Relaxed structures: Ba2ScCAs

Films of Ba2ScCAs with (11-20) faces were cut to different thicknesses. Each has the bulk's composition, and bare surfaces. Indices refer to the conventional cell of the ordered crystal (P-6m2). The in-plane lattice was held at the bulk's, and all atoms relaxed.

The (11-20) surface of Ba2ScCAs (P-6m2), 4.2 Å film, relaxed in PBE (GPAW):
10
Lattice="10.1417 0 0 0 7.2083 0 0 0 15.086" pbc="T T F"
Ba 2.338 3.254 6.165
Ba 7.803 3.254 6.165
Sc 5.071 6.027 6.643
C 5.071 3.924 6.947
As 0 5.166 7.34
As 0 1.562 7.746
C 5.071 0.32 8.139
Sc 5.071 2.423 8.443
Ba 2.338 6.858 8.921
Ba 7.803 6.858 8.921

The (11-20) surface of Ba2ScCAs (P-6m2), 6.3 Å film, relaxed in PBE (GPAW):
15
Lattice="10.1417 0 0 0 7.2083 0 0 0 17.172" pbc="T T F"
As 0 1.137 6.095
Ba 2.163 3.563 6.132
Ba 7.978 3.563 6.132
C 5.071 3.831 6.793
Sc 5.071 5.893 7.049
Ba 1.777 0.024 8.586
Ba 8.365 0.024 8.586
C 5.071 0.195 8.586
Sc 5.071 2.649 8.586
As 0 4.384 8.586
Sc 5.071 5.893 10.123
C 5.071 3.831 10.379
Ba 2.163 3.563 11.04
Ba 7.978 3.563 11.04
As 0 1.137 11.077

The (11-20) surface of Ba2ScCAs (P-6m2), 8.3 Å film, relaxed in PBE (GPAW):
20
Lattice="10.1417 0 0 0 7.2083 0 0 0 19.2581" pbc="T T F"
As 0 1.222 6.048
Ba 2.289 3.504 6.052
Ba 7.853 3.504 6.052
Sc 5.071 5.946 7.042
C 5.071 3.832 7.09
As 0 4.571 8.182
Ba 1.828 0.051 8.497
Ba 8.314 0.051 8.497
C 5.071 0.109 8.655
Sc 5.071 2.439 8.776
Sc 5.071 6.043 10.482
C 5.071 3.713 10.603
Ba 1.828 3.655 10.761
Ba 8.314 3.655 10.761
As 0 0.967 11.076
C 5.071 0.228 12.168
Sc 5.071 2.342 12.216
As 0 4.826 13.21
Ba 2.289 7.108 13.206
Ba 7.853 7.108 13.206
